Relaxed surfaces of Ca2CrWO6 (P21/c)

Miller indices refer to the conventional cell with roughly a = 5.4 Å, b = 5.5 Å, c = 9.4 Å, beta = 124.5°. A slab's termination, or an adsorbate's site, needn't be the most stable one. Unless it was free, the lattice is the bulk crystal's, which may come from another functional.

A (010) slab with CO added as an adsorbate (1 C, 16 Ca, 8 Cr, 49 O and 8 W atoms), relaxed in r2SCAN+U with the first 24 atoms held:
82
Lattice="5.3761 7.5734 0 -5.4119 7.5734 0 0 0 26.6261" pbc="T T F"
O 1.09 4.345 6.46
O 1.072 11.917 6.459
O -1.566 3.534 6.923
O -1.585 11.108 6.923
W 0.029 3.78 7.746
Ca -2.673 5.423 7.704
Ca 2.721 5.423 7.707
W 0.012 11.354 7.745
O 0.47 1.943 7.799
O 0.451 9.516 7.798
Cr -5.318 7.599 8.147
Cr 0.074 7.599 8.145
O -0.448 5.683 8.181
O -0.464 13.256 8.181
Ca -2.643 9.579 8.264
Ca 2.75 9.579 8.264
O -3.463 7.304 8.704
O 1.929 7.304 8.707
O 1.523 4.049 9.103
O 1.506 11.622 9.101
O -1.176 8.033 9.538
O 4.216 8.033 9.537
O -1.161 3.461 9.574
O -1.179 11.034 9.574
Ca -0.041 5.492 10.47
Ca -0.058 13.06 10.478
W 2.651 7.546 10.586
W -2.748 7.551 10.598
O -3.254 9.394 10.572
O 2.153 9.395 10.596
Cr 2.633 3.744 10.714
O 3.028 5.688 10.745
Cr 2.629 11.324 10.735
O -2.35 5.692 10.763
Ca -0.14 1.946 10.989
Ca -0.154 9.509 10.974
O -4.402 7.215 11.743
O 0.991 7.218 11.749
O 1.017 4.036 11.852
O 1.035 11.624 11.873
O -1.71 7.832 12.288
O 3.712 7.825 12.266
O -1.697 11 12.329
O -1.686 3.43 12.406
Ca 2.539 5.729 13.143
Ca -2.854 5.713 13.168
O 0.354 1.894 13.378
Cr -0.088 7.53 13.398
Cr 5.329 7.537 13.396
O 0.317 9.477 13.368
W -0.101 11.338 13.505
O -0.566 13.193 13.501
W -0.003 3.75 13.551
O -0.516 5.593 13.57
Ca 2.628 9.265 13.621
Ca -2.716 9.356 13.723
O 1.628 4.152 14.55
O -3.877 7.239 14.568
O 1.509 7.244 14.551
O 1.391 11.824 14.684
O -1.211 7.842 15.02
O 4.194 7.816 15.038
O -1.052 11.042 15.223
O -0.721 3.519 15.447
Ca -0.049 13.365 15.843
Cr -2.594 3.809 15.943
Ca 0.069 5.784 15.884
O 2.223 9.476 15.918
O -3.23 9.444 15.987
Cr 2.656 3.774 16.198
O -2.218 5.714 16.32
O 3.068 5.724 16.342
W -2.714 7.533 16.377
W 2.665 7.581 16.375
Ca -0.045 9.258 16.359
Ca -0.013 1.616 16.477
O -4.304 7.256 17.205
O 1.065 7.374 17.191
O -1.655 8.145 17.645
O 3.724 8.117 17.678
C 2.462 3.637 18.208
O 2.343 3.548 19.338

A (010) slab with H2O added as an adsorbate (16 Ca, 8 Cr, 2 H, 49 O and 8 W atoms), relaxed in r2SCAN+U with the first 24 atoms held:
83
Lattice="5.3761 7.5734 0 -5.4119 7.5734 0 0 0 26.6261" pbc="T T F"
O 1.09 4.345 6.46
O 1.072 11.917 6.459
O -1.566 3.534 6.923
O -1.585 11.108 6.923
W 0.029 3.78 7.746
Ca -2.673 5.423 7.704
Ca 2.721 5.423 7.707
W 0.012 11.354 7.745
O 0.47 1.943 7.799
O 0.451 9.516 7.798
Cr -5.318 7.599 8.147
Cr 0.074 7.599 8.145
O -0.448 5.683 8.181
O -0.464 13.256 8.181
Ca -2.643 9.579 8.264
Ca 2.75 9.579 8.264
O -3.463 7.304 8.704
O 1.929 7.304 8.707
O 1.523 4.049 9.103
O 1.506 11.622 9.101
O -1.176 8.033 9.538
O 4.216 8.033 9.537
O -1.161 3.461 9.574
O -1.179 11.034 9.574
Ca -0.044 5.491 10.472
Ca -0.059 13.061 10.478
W 2.65 7.546 10.587
W -2.748 7.555 10.601
O -3.256 9.395 10.571
O 2.157 9.394 10.585
Cr 2.631 3.747 10.711
O 3.025 5.69 10.742
Cr 2.628 11.322 10.73
O -2.354 5.695 10.761
Ca -0.142 1.943 10.994
Ca -0.142 9.504 10.971
O -4.404 7.214 11.752
O 0.989 7.211 11.753
O 1.02 4.037 11.859
O 1.039 11.617 11.862
O -1.715 7.845 12.292
O 3.708 7.834 12.27
O -1.698 11.013 12.326
O -1.691 3.431 12.402
Ca 2.516 5.734 13.143
Ca -2.869 5.7 13.156
O 0.352 9.469 13.341
O 0.349 1.895 13.387
Cr -0.096 7.539 13.404
Cr 5.316 7.532 13.399
W -0.108 11.339 13.489
O -0.599 13.202 13.493
W -0.021 3.755 13.55
O -0.534 5.598 13.567
Ca 2.636 9.269 13.646
Ca -2.71 9.384 13.729
O 1.597 4.174 14.576
O -3.878 7.223 14.58
O 1.496 7.242 14.575
O 1.387 11.829 14.675
O -1.232 7.846 15.033
O 4.169 7.787 15.058
O -1.033 11.034 15.185
O -0.773 3.517 15.422
Ca -0.121 13.323 15.838
Ca 0.05 5.784 15.884
O 2.211 9.482 15.934
Cr -2.63 3.818 15.964
O -3.307 9.424 15.974
Cr 2.583 3.767 16.212
O -2.235 5.728 16.348
W -2.784 7.528 16.343
Ca -0.054 9.295 16.33
O 3.011 5.721 16.436
W 2.627 7.573 16.403
Ca -0.071 1.623 16.472
O -4.356 7.224 17.19
O 1.011 7.405 17.204
O 3.682 8.133 17.703
O -1.767 8.212 17.668
O -1.797 10.698 17.96
H -1.923 9.682 18.06
H -1.926 11.131 18.807

A (010) slab with H2O added as an adsorbate (16 Ca, 8 Cr, 2 H, 49 O and 8 W atoms), relaxed in r2SCAN+U with the first 24 atoms held:
83
Lattice="5.3761 7.5734 0 -5.4119 7.5734 0 0 0 26.6261" pbc="T T F"
O 1.09 4.345 6.46
O 1.072 11.917 6.459
O -1.566 3.534 6.923
O -1.585 11.108 6.923
W 0.029 3.78 7.746
Ca -2.673 5.423 7.704
Ca 2.721 5.423 7.707
W 0.012 11.354 7.745
O 0.47 1.943 7.799
O 0.451 9.516 7.798
Cr -5.318 7.599 8.147
Cr 0.074 7.599 8.145
O -0.448 5.683 8.181
O -0.464 13.256 8.181
Ca -2.643 9.579 8.264
Ca 2.75 9.579 8.264
O -3.463 7.304 8.704
O 1.929 7.304 8.707
O 1.523 4.049 9.103
O 1.506 11.622 9.101
O -1.176 8.033 9.538
O 4.216 8.033 9.537
O -1.161 3.461 9.574
O -1.179 11.034 9.574
Ca -0.041 5.486 10.47
Ca -0.061 13.066 10.473
W -2.743 7.545 10.588
W 2.648 7.554 10.602
O -3.245 9.392 10.59
O 2.142 9.393 10.566
Cr 2.645 3.749 10.732
O -2.367 5.689 10.748
Cr 2.615 11.317 10.715
O 3.039 5.696 10.766
Ca -0.139 1.933 10.975
Ca -0.154 9.521 10.987
O 0.994 7.204 11.749
O -4.403 7.215 11.761
O 1.003 11.606 11.844
O 1.042 4.044 11.864
O -1.69 3.431 12.343
O -1.682 7.831 12.265
O 3.674 7.856 12.305
O -1.705 10.992 12.38
Ca -2.859 5.712 13.156
Ca 2.524 5.742 13.174
O 0.342 1.895 13.363
Cr -0.068 7.538 13.385
Cr 5.304 7.529 13.405
O 0.36 9.464 13.384
W -0.078 3.757 13.497
O -0.542 5.613 13.518
W -0.031 11.329 13.53
O -0.572 13.172 13.54
Ca -2.763 9.286 13.624
Ca 2.696 9.381 13.791
O -3.892 7.224 14.588
O 1.501 7.278 14.606
O 1.55 11.756 14.562
O 1.44 4.232 14.651
O -1.224 7.833 14.993
O 4.183 7.82 15.057
O -1.005 3.424 15.235
O -0.826 11.064 15.384
Ca 0.066 5.777 15.844
Ca -0.008 13.317 15.848
O -3.235 9.448 15.929
Cr -2.674 11.35 15.985
O 2.251 9.455 16.124
Cr -2.597 3.816 16.273
O 3.114 5.689 16.33
Ca 0.023 9.187 16.326
Ca -0.033 1.634 16.414
O -2.159 5.756 16.375
W 2.697 7.531 16.44
W -2.683 7.575 16.353
O 1.096 7.277 17.249
O -4.242 7.208 17.253
O -1.638 8.223 17.62
O 3.805 8.018 17.72
O 1.289 12.111 17.761
H -3.926 5.507 17.908
H 1.091 11.724 18.618

A (010) slab with H2O added as an adsorbate (16 Ca, 8 Cr, 2 H, 49 O and 8 W atoms), relaxed in r2SCAN+U with the first 24 atoms held:
83
Lattice="5.3761 7.5734 0 -5.4119 7.5734 0 0 0 26.6261" pbc="T T F"
O 1.09 4.345 6.46
O 1.072 11.917 6.459
O -1.566 3.534 6.923
O -1.585 11.108 6.923
W 0.029 3.78 7.746
Ca -2.673 5.423 7.704
Ca 2.721 5.423 7.707
W 0.012 11.354 7.745
O 0.47 1.943 7.799
O 0.451 9.516 7.798
Cr -5.318 7.599 8.147
Cr 0.074 7.599 8.145
O -0.448 5.683 8.181
O -0.464 13.256 8.181
Ca -2.643 9.579 8.264
Ca 2.75 9.579 8.264
O -3.463 7.304 8.704
O 1.929 7.304 8.707
O 1.523 4.049 9.103
O 1.506 11.622 9.101
O -1.176 8.033 9.538
O 4.216 8.033 9.537
O -1.161 3.461 9.574
O -1.179 11.034 9.574
Ca -0.043 5.484 10.476
Ca -0.061 13.079 10.477
W 2.65 7.546 10.587
W -2.752 7.554 10.596
O -3.258 9.396 10.568
O 2.158 9.401 10.582
Cr 2.635 3.745 10.705
O 3.028 5.691 10.738
Cr 2.635 11.325 10.729
O -2.355 5.694 10.756
Ca -0.145 1.942 10.999
Ca -0.136 9.474 10.97
O -4.404 7.225 11.746
O 0.987 7.2 11.738
O 1.039 4.037 11.865
O 1.041 11.652 11.91
O -1.723 7.828 12.29
O 3.706 7.856 12.262
O -1.647 10.975 12.294
O -1.684 3.445 12.396
Ca 2.518 5.754 13.146
Ca -2.853 5.727 13.161
O 0.389 9.426 13.302
O 0.349 1.909 13.387
Cr -0.096 7.549 13.394
Cr 5.316 7.538 13.395
W -0.117 11.344 13.471
O -0.638 13.25 13.489
W -0.012 3.762 13.554
O -0.525 5.598 13.571
Ca 2.622 9.289 13.635
Ca -2.723 9.364 13.712
O 1.612 4.182 14.574
O 1.504 7.249 14.583
O -3.864 7.256 14.58
O 1.38 11.879 14.671
O -1.229 7.855 15.028
O 4.179 7.812 15.061
O -1.016 11.013 15.103
O -0.757 3.536 15.435
Ca -0.105 13.364 15.807
Cr -2.625 3.838 15.943
Ca 0.06 5.801 15.88
O 2.218 9.501 15.93
O -3.287 9.445 15.972
Cr 2.601 3.783 16.205
O -2.226 5.746 16.347
W -2.773 7.544 16.34
Ca -0.032 9.286 16.311
O 3.039 5.732 16.435
W 2.643 7.585 16.396
Ca -0.06 1.641 16.473
O -4.346 7.242 17.184
O 1.028 7.415 17.203
O 3.693 8.15 17.699
O -1.752 8.233 17.667
O -1.699 10.694 17.89
H -1.851 9.663 17.997
H -1.749 11.127 18.746

A (010) slab (16 Ca, 8 Cr, 48 O and 8 W atoms), relaxed in r2SCAN+U with the first 24 atoms held:
80
Lattice="5.3761 7.5734 0 -5.4119 7.5734 0 0 0 26.6261" pbc="T T F"
O 1.09 4.345 6.46
O 1.072 11.917 6.459
O -1.566 3.534 6.923
O -1.585 11.108 6.923
W 0.029 3.78 7.746
Ca -2.673 5.423 7.704
Ca 2.721 5.423 7.707
W 0.012 11.354 7.745
O 0.47 1.943 7.799
O 0.451 9.516 7.798
Cr -5.318 7.599 8.147
Cr 0.074 7.599 8.145
O -0.448 5.683 8.181
O -0.464 13.256 8.181
Ca -2.643 9.579 8.264
Ca 2.75 9.579 8.264
O -3.463 7.304 8.704
O 1.929 7.304 8.707
O 1.523 4.049 9.103
O 1.506 11.622 9.101
O -1.176 8.033 9.538
O 4.216 8.033 9.537
O -1.161 3.461 9.574
O -1.179 11.034 9.574
Ca -0.042 5.49 10.474
Ca -0.06 13.062 10.474
W -2.745 7.547 10.587
W 2.649 7.547 10.588
O -3.246 9.392 10.588
O 2.147 9.393 10.587
Cr 2.637 3.745 10.729
O -2.361 5.687 10.748
O 3.033 5.687 10.748
Cr 2.619 11.318 10.729
Ca -0.14 1.944 10.988
Ca -0.158 9.518 10.988
O -4.398 7.214 11.746
O 0.996 7.216 11.746
O 1.02 4.035 11.858
O 1.002 11.609 11.859
O -1.687 7.822 12.27
O 3.708 7.822 12.269
O -1.693 3.428 12.382
O -1.711 11.002 12.383
Ca -2.847 5.731 13.14
Ca 2.547 5.73 13.14
O 0.346 1.9 13.38
Cr -0.069 7.531 13.399
Cr 5.325 7.531 13.399
O 0.328 9.474 13.38
W -0.04 3.76 13.54
O -0.542 5.606 13.538
W -0.057 11.334 13.541
O -0.558 13.179 13.54
Ca -2.748 9.276 13.653
Ca 2.647 9.276 13.655
O 1.526 4.248 14.592
O -3.867 7.248 14.555
O 1.527 7.247 14.554
O 1.51 11.821 14.592
O -1.182 7.834 15.026
O 4.211 7.836 15.025
O -0.762 3.517 15.419
O -0.777 11.09 15.422
Ca 0.061 5.793 15.863
O -3.154 9.469 15.945
O 2.24 9.469 15.948
Ca 0.045 13.366 15.864
Cr -2.615 3.813 15.983
Cr -2.63 11.386 15.981
O -2.237 5.729 16.332
O 3.159 5.73 16.329
Ca 0.033 1.637 16.42
W -2.677 7.567 16.382
W 2.717 7.567 16.382
Ca 0.015 9.209 16.421
O -4.273 7.322 17.205
O 1.122 7.32 17.205
O -1.617 8.133 17.667
O 3.778 8.132 17.668
